Relaxed structures: GaAs0.3125Sb0.6875/In0.75Al0.25P on InP(001)

Each layer is strained to the substrate's lattice, and an alloy is one quasirandom cell.

A superlattice of the two layers (Al5As9Ga24In19P24Sb15), relaxed in r2SCAN:
96
Lattice="8.3226 0 0 0 8.3226 0 0 0 35.0789" pbc="T T T"
Ga 0.013 4.192 0.774
Ga 4.149 4.161 0.831
Ga 0.076 8.289 0.849
Ga 4.078 8.317 0.918
As 2.05 8.292 2.348
Sb 2.056 4.172 2.363
Sb 6.267 4.185 2.352
Sb 6.265 8.302 2.395
Ga 1.989 1.977 3.78
Ga 6.357 2.103 3.898
Ga 2.07 6.322 3.866
Ga 6.248 6.222 3.981
As 0.048 2.079 5.304
Sb 4.136 2.079 5.289
As 0.033 6.241 5.31
As 4.125 6.234 5.302
Ga 0.098 4.165 6.72
Ga 4.159 8.224 6.722
Ga 0.009 8.319 6.658
Ga 4.058 4.247 6.785
As 2.064 4.18 8.233
Sb 2.07 8.311 8.249
Sb 6.258 8.305 8.243
Sb 6.254 4.175 8.259
Ga 2.08 2.184 9.698
Ga 2.069 6.144 9.719
Ga 6.24 2.06 9.815
Ga 6.257 6.259 9.839
Sb 0.038 2.069 11.345
Sb 4.12 2.077 11.34
Sb 4.123 6.239 11.345
Sb 0.043 6.252 11.346
Ga 4.165 4.155 12.903
Ga 8.318 4.173 12.87
Ga 0.12 8.306 12.964
Ga 4.037 8.322 12.955
Sb 2.061 4.163 14.429
Sb 6.262 4.171 14.445
Sb 6.238 8.304 14.425
As 2.08 8.298 14.474
Ga 2.011 1.994 15.896
Ga 6.334 2.072 15.976
Ga 6.223 6.239 16.044
Ga 2.091 6.298 15.967
As 0.014 6.269 17.338
As 0.031 2.052 17.357
Sb 4.147 2.155 17.409
As 4.138 6.162 17.408
In 0.027 4.177 18.914
Al 4.14 4.266 18.984
In 4.157 8.236 18.992
In 0.007 8.309 18.973
P 2.185 4.204 20.349
P 6.144 4.194 20.293
P 6.238 8.305 20.427
P 2.088 8.296 20.452
In 2.146 2.107 21.834
In 6.178 2.115 21.812
In 2.126 6.227 21.93
In 6.204 6.218 21.871
P 8.317 2.101 23.193
P 8.302 6.233 23.294
P 4.169 2.089 23.406
P 4.193 6.242 23.466
Al 4.181 0.028 24.696
In 8.295 0.04 24.694
Al 4.181 4.142 24.691
In 8.296 4.132 24.7
P 2.194 0.008 26.011
P 2.187 4.158 25.981
P 6.118 0.111 26.104
P 6.128 4.056 26.076
In 2.142 2.102 27.47
Al 6.181 2.103 27.463
In 2.145 6.225 27.462
In 6.181 6.228 27.456
P 8.216 2.089 28.738
P 8.32 6.24 28.83
P 4.272 2.189 28.916
P 4.168 6.139 29.012
In 4.183 0.028 30.307
In 8.298 0.027 30.252
Al 4.189 4.139 30.322
In 8.289 4.14 30.273
P 2.173 4.132 31.622
P 2.067 0.025 31.704
P 6.144 4.152 31.711
P 6.254 0.007 31.761
In 2.108 6.222 33.11
In 2.092 2.099 33.172
In 6.228 2.078 33.223
In 6.218 6.241 33.196
P 0.031 6.244 34.599
P 0.02 2.078 34.668
P 4.138 2.061 34.7
P 4.132 6.257 34.679
